Relaxed surfaces of TiMo5Te8H (P31)

Miller indices refer to the conventional cell with roughly a = 10.4 Å, c = 12.0 Å. A slab's termination, or an adsorbate's site, needn't be the most stable one. Unless it was free, the lattice is the bulk crystal's, which may come from another functional.

A (10-11) slab (6 H, 30 Mo, 48 Te and 6 Ti atoms), relaxed in RPBE with the first 45 atoms held:
90
Lattice="10.532 0 0 5.266 15.1551 0 0 0 27.5893" pbc="T T F"
Te 5.234 1.882 6.112
Te 10.587 7.018 6.136
Te 5.317 11.96 6.086
Te 8.767 13.677 6.709
Te 8.674 3.504 6.775
Ti 8.167 6.143 6.89
Te 3.511 8.506 6.853
Mo 2.799 1.134 7.115
Te 2.076 3.79 7.127
Mo 13.446 11.151 7.092
Te 12.686 13.79 7.097
Te 7.332 8.771 7.221
Te 0.259 0.471 7.926
Te 5.591 5.499 7.926
Te 10.837 10.578 7.994
Ti 10.586 15.144 8.23
Mo 10.333 5.169 8.297
Mo 5.14 10.287 8.303
Mo 4.383 2.933 8.55
Mo 14.99 12.949 8.528
Mo 9.717 7.967 8.625
H 8.753 6.227 8.796
H 3.629 1.112 8.87
H 13.992 11.168 8.943
Mo 7.862 14.605 9.171
Mo 7.861 4.501 9.269
Ti 12.971 9.361 9.263
Mo 1.906 2.158 9.456
Mo 12.469 12.34 9.516
Mo 7.175 7.21 9.556
Te 6.718 1.893 9.684
Te 11.99 6.824 9.711
Te 6.791 11.966 9.742
Te 10.146 3.549 10.593
Te 4.895 8.658 10.589
Te 10.182 13.737 10.597
Mo 9.446 6.239 10.739
Mo 4.254 11.372 10.749
Mo 4.177 1.297 10.776
Te 3.45 3.93 10.924
Te 14.111 14.024 10.936
Te 8.768 8.91 11.019
Te 1.657 0.355 11.592
Te 6.915 5.435 11.705
Te 12.273 10.497 11.674
Te 5.333 1.548 13.432
Te 10.659 6.489 13.397
Te 5.322 11.602 13.428
Ti 2.782 0.711 14.054
Te 3.504 8.146 14.134
Te 8.728 13.187 14.114
Te 8.814 3.032 14.21
Mo 8.133 5.692 14.289
Mo 13.308 10.813 14.298
Te 7.379 8.322 14.428
Te 2.078 3.348 14.539
Te 12.594 13.484 14.473
Te 0.264 0.056 15.32
Te 5.529 5.127 15.343
Te 10.774 10.138 15.287
Mo 10.393 4.795 15.64
Ti 5.302 9.688 15.572
Mo 10.328 14.879 15.587
Mo 9.698 7.484 15.821
Mo 14.887 12.62 15.832
Mo 4.406 2.512 15.9
H 3.437 0.748 16.019
H 14.116 10.771 16.098
H 8.677 5.668 16.171
Mo 13.086 9.152 16.522
Mo 7.819 14.191 16.531
Ti 7.639 3.918 16.563
Mo 1.885 1.754 16.848
Mo 7.204 6.869 16.818
Mo 12.428 11.829 16.76
Te 6.723 11.583 17.045
Te 6.685 1.372 17.142
Te 12.041 6.519 17.121
Mo 9.502 5.899 17.946
Te 4.92 8.276 17.925
Te 10.118 13.247 17.908
Mo 4.126 0.748 17.954
Te 10.163 3.183 17.958
Mo 4.151 10.975 17.951
Te 8.873 8.511 18.273
Te 13.993 13.568 18.272
Te 3.529 3.385 18.358
Te 7.126 5.085 19.019
Te 12.281 10.144 18.975
Te 6.982 15.144 18.995

A (10-11) slab with C added as an adsorbate (1 C, 6 H, 30 Mo, 48 Te and 6 Ti atoms), relaxed in RPBE with the first 45 atoms held:
91
Lattice="10.532 0 0 5.266 15.1551 0 0 0 27.5893" pbc="T T F"
Te 7.154 5.06 6.073
Te 12.301 10.092 6.136
Te 7.011 15.124 6.08
Te 3.555 3.356 6.731
Te 8.898 8.486 6.812
Te 14.017 13.55 6.82
Mo 4.152 0.719 7.135
Mo 9.53 5.876 7.145
Mo 4.167 10.957 7.129
Te 10.187 3.163 7.15
Te 4.936 8.252 7.178
Te 10.144 13.215 7.184
Te 6.705 1.335 7.98
Te 12.067 6.487 8.001
Te 6.738 11.553 8.045
Mo 1.908 1.726 8.236
Mo 7.223 6.849 8.271
Mo 12.451 11.807 8.335
Ti 7.668 3.875 8.522
Mo 7.835 14.161 8.546
Mo 13.101 9.12 8.599
H 8.702 5.645 8.903
H 14.145 10.745 8.973
H 3.458 0.715 9.061
Mo 4.414 2.481 9.195
Mo 9.717 7.469 9.269
Mo 4.379 12.596 9.261
Mo 10.403 4.773 9.474
Ti 5.299 9.667 9.532
Mo 10.336 14.835 9.511
Te 5.551 5.093 9.725
Te 0.288 0.034 9.76
Te 10.795 10.122 9.812
Te 2.072 3.3 10.568
Te 12.624 13.469 10.638
Te 7.417 8.319 10.658
Mo 8.138 5.675 10.768
Mo 13.344 10.797 10.762
Te 8.806 3.006 10.913
Ti 2.792 0.679 11.012
Te 3.555 8.135 11.015
Te 8.703 13.156 10.974
Te 5.331 1.507 11.67
Te 10.656 6.497 11.705
Te 5.349 11.581 11.675
Te 6.928 5.418 13.426
Te 12.291 10.529 13.412
Te 1.637 0.443 13.502
Te 14.135 14.059 14.031
Te 8.723 8.944 14.11
Te 3.496 3.941 14.171
Mo 4.22 1.298 14.324
Mo 4.279 11.419 14.331
Mo 9.456 6.26 14.357
Te 10.144 3.571 14.517
Te 4.915 8.714 14.622
Te 10.175 13.791 14.578
Te 6.795 12.058 15.337
Te 6.754 1.801 15.424
Te 12.012 6.913 15.372
Mo 12.455 12.479 15.521
Mo 1.919 2.23 15.621
Mo 7.189 7.191 15.558
Mo 7.903 4.505 15.857
Ti 12.959 9.469 15.872
Mo 7.882 14.658 15.89
H 13.995 11.212 16.089
H 3.577 1.179 16.181
H 8.792 6.262 16.304
Mo 4.45 2.898 16.542
Mo 9.723 8.019 16.477
Mo 14.951 13.092 16.503
Mo 10.38 5.215 16.796
Mo 5.112 10.465 16.827
Te 0.278 0.552 17.147
Te 10.82 10.674 17.096
Ti 10.949 14.857 17.094
Te 5.609 5.477 17.176
C 12.738 13.422 17.273
Te 7.304 8.806 17.87
Mo 2.851 1.164 17.958
Te 2.131 3.832 17.951
Mo 13.429 11.502 17.996
Ti 8.197 6.206 18.197
Te 8.749 3.559 18.35
Te 8.723 13.693 18.341
Te 3.439 8.804 18.357
Te 5.286 1.851 18.973
Te 10.616 7.061 18.964
Te 5.334 12.198 18.975
Te 12.399 13.907 19.309

A (10-11) slab with C added as an adsorbate (1 C, 6 H, 30 Mo, 48 Te and 6 Ti atoms), relaxed in RPBE with the first 45 atoms held:
91
Lattice="10.532 0 0 5.266 15.1551 0 0 0 27.5893" pbc="T T F"
Te 7.154 5.06 6.073
Te 12.301 10.092 6.136
Te 7.011 15.124 6.08
Te 3.555 3.356 6.731
Te 8.898 8.486 6.812
Te 14.017 13.55 6.82
Mo 4.152 0.719 7.135
Mo 9.53 5.876 7.145
Mo 4.167 10.957 7.129
Te 10.187 3.163 7.15
Te 4.936 8.252 7.178
Te 10.144 13.215 7.184
Te 6.705 1.335 7.98
Te 12.067 6.487 8.001
Te 6.738 11.553 8.045
Mo 1.908 1.726 8.236
Mo 7.223 6.849 8.271
Mo 12.451 11.807 8.335
Ti 7.668 3.875 8.522
Mo 7.835 14.161 8.546
Mo 13.101 9.12 8.599
H 8.702 5.645 8.903
H 14.145 10.745 8.973
H 3.458 0.715 9.061
Mo 4.414 2.481 9.195
Mo 9.717 7.469 9.269
Mo 4.379 12.596 9.261
Mo 10.403 4.773 9.474
Ti 5.299 9.667 9.532
Mo 10.336 14.835 9.511
Te 5.551 5.093 9.725
Te 0.288 0.034 9.76
Te 10.795 10.122 9.812
Te 2.072 3.3 10.568
Te 12.624 13.469 10.638
Te 7.417 8.319 10.658
Mo 8.138 5.675 10.768
Mo 13.344 10.797 10.762
Te 8.806 3.006 10.913
Ti 2.792 0.679 11.012
Te 3.555 8.135 11.015
Te 8.703 13.156 10.974
Te 5.331 1.507 11.67
Te 10.656 6.497 11.705
Te 5.349 11.581 11.675
Te 6.891 5.431 13.4
Te 12.298 10.48 13.415
Te 1.686 0.327 13.529
Te 8.753 8.91 14.076
Te 3.6 3.875 14.236
Te 14.11 14.043 14.181
Mo 4.208 1.24 14.278
Mo 9.433 6.217 14.311
Mo 4.277 11.387 14.292
Te 10.191 13.664 14.412
Te 10.15 3.517 14.52
Te 4.912 8.656 14.484
Te 6.706 1.9 15.344
Te 12.005 6.784 15.336
Te 6.824 11.95 15.318
Mo 7.175 7.216 15.531
Mo 12.497 12.322 15.568
Mo 1.958 2.128 15.676
Mo 7.839 4.478 15.82
Ti 12.976 9.329 15.812
Mo 7.94 14.574 15.94
H 3.593 1.093 16.141
H 14.029 11.157 16.111
H 8.737 6.223 16.263
Mo 9.743 7.948 16.437
Mo 4.493 12.933 16.548
Mo 4.399 3.035 16.762
Mo 10.305 5.176 16.782
Mo 5.165 10.261 16.764
Ti 10.529 15.1 16.777
Te 10.854 10.566 17.079
Te 0.337 0.433 17.212
Te 5.595 5.573 17.201
Te 1.99 3.802 17.938
Te 7.379 8.792 17.851
C 5.135 1.477 17.972
Mo 13.463 11.145 17.951
Te 12.729 13.792 17.976
Mo 2.854 1.152 18.056
Ti 8.17 6.142 18.195
Te 3.535 8.487 18.21
Te 8.659 3.499 18.311
Te 8.771 13.689 18.454
Te 10.584 7.026 18.946
Te 5.347 11.935 18.978
Te 4.776 2.568 19.663

A (10-11) slab with O added as an adsorbate (6 H, 30 Mo, 1 O, 48 Te and 6 Ti atoms), relaxed in RPBE with the first 45 atoms held:
91
Lattice="10.532 0 0 5.266 15.1551 0 0 0 27.5893" pbc="T T F"
Te 7.154 5.06 6.073
Te 12.301 10.092 6.136
Te 7.011 15.124 6.08
Te 3.555 3.356 6.731
Te 8.898 8.486 6.812
Te 14.017 13.55 6.82
Mo 4.152 0.719 7.135
Mo 9.53 5.876 7.145
Mo 4.167 10.957 7.129
Te 10.187 3.163 7.15
Te 4.936 8.252 7.178
Te 10.144 13.215 7.184
Te 6.705 1.335 7.98
Te 12.067 6.487 8.001
Te 6.738 11.553 8.045
Mo 1.908 1.726 8.236
Mo 7.223 6.849 8.271
Mo 12.451 11.807 8.335
Ti 7.668 3.875 8.522
Mo 7.835 14.161 8.546
Mo 13.101 9.12 8.599
H 8.702 5.645 8.903
H 14.145 10.745 8.973
H 3.458 0.715 9.061
Mo 4.414 2.481 9.195
Mo 9.717 7.469 9.269
Mo 4.379 12.596 9.261
Mo 10.403 4.773 9.474
Ti 5.299 9.667 9.532
Mo 10.336 14.835 9.511
Te 5.551 5.093 9.725
Te 0.288 0.034 9.76
Te 10.795 10.122 9.812
Te 2.072 3.3 10.568
Te 12.624 13.469 10.638
Te 7.417 8.319 10.658
Mo 8.138 5.675 10.768
Mo 13.344 10.797 10.762
Te 8.806 3.006 10.913
Ti 2.792 0.679 11.012
Te 3.555 8.135 11.015
Te 8.703 13.156 10.974
Te 5.331 1.507 11.67
Te 10.656 6.497 11.705
Te 5.349 11.581 11.675
Te 6.941 5.436 13.387
Te 12.3 10.52 13.446
Te 1.657 0.34 13.505
Te 8.799 8.906 14.079
Te 3.466 3.963 14.153
Te 14.094 14.015 14.154
Mo 4.17 1.311 14.295
Mo 9.475 6.243 14.296
Mo 4.287 11.387 14.335
Te 10.156 3.562 14.474
Te 4.961 8.666 14.566
Te 10.193 13.773 14.593
Te 12.023 6.842 15.291
Te 6.726 1.917 15.383
Te 6.814 11.995 15.367
Mo 1.904 2.182 15.604
Mo 7.234 7.203 15.577
Mo 12.471 12.35 15.605
Mo 7.888 4.523 15.84
Ti 13.015 9.377 15.864
Mo 7.852 14.629 15.943
H 14.02 11.188 16.147
H 3.63 1.142 16.214
H 8.784 6.223 16.224
Mo 4.38 2.946 16.516
Mo 9.719 7.926 16.49
Mo 14.994 12.975 16.569
Mo 10.358 5.222 16.772
Mo 5.155 10.329 16.817
Ti 5.329 0.048 16.918
Te 0.242 0.514 17.147
Te 5.594 5.517 17.111
Te 10.853 10.566 17.129
Te 2.092 3.842 17.92
Te 7.423 8.812 17.878
Mo 2.777 1.179 17.963
Mo 13.464 11.189 18.01
Te 12.691 13.819 18.008
Te 8.757 3.546 18.265
Te 3.534 8.548 18.281
Te 8.753 13.729 18.419
Ti 7.801 6.133 18.834
Te 10.517 6.954 18.948
Te 5.196 1.946 18.991
Te 5.34 12.008 19.014
O 7.248 6.038 20.369
